Relaxed structures: I41md TaAs(001) on I41md NbP(001)

1 cell of TaAs(001) on 1 of NbP(001), with [100] along [010]; the film is strained by −3.0% and −3.0% in the plane and +2.9% along its normal. The learned potential PET-MAD placed the film on the substrate, for up to three pairs of terminations. DFT then relaxed up to 6 Å on each side of the interface, with the rest of the substrate held and the rest of the film rigid, and the same atoms of each slab alone.

The interface (4 As, 5 Nb, 5 P and 4 Ta atoms), relaxed in r2SCAN+rVV10:
18
Lattice="3.3343 0 0 0 3.3343 0 0 0 38.4" pbc="T T F"
P 1.668 1.659 7.211
Nb 0.003 3.326 8.094
P 0.002 1.66 10.03
Nb 1.668 3.328 10.996
P 0 0 12.886
Nb 1.667 1.667 13.829
P 1.666 0.001 15.735
Nb 3.333 1.668 16.688
P 1.665 1.669 18.581
Nb 3.333 0.002 19.46
Ta 1.665 1.67 21.293
As 3.332 0.003 22.308
Ta 3.332 1.67 24.265
As 1.664 0.003 25.303
Ta 3.331 0.003 27.28
As 1.665 1.67 28.313
Ta 1.665 0.001 30.33
As 3.329 1.668 31.335

The strained slab of I41md TaAs(001) alone (4 As and 4 Ta atoms), relaxed in r2SCAN+rVV10:
8
Lattice="3.3343 0 0 0 3.3343 0 0 0 23.04" pbc="T T F"
Ta 1.665 1.675 6.418
As 3.332 0.007 7.363
Ta 3.332 1.675 9.342
As 1.665 0.007 10.389
Ta 3.332 0.007 12.363
As 1.665 1.674 13.396
Ta 1.665 0.005 15.412
As 3.329 1.672 16.418
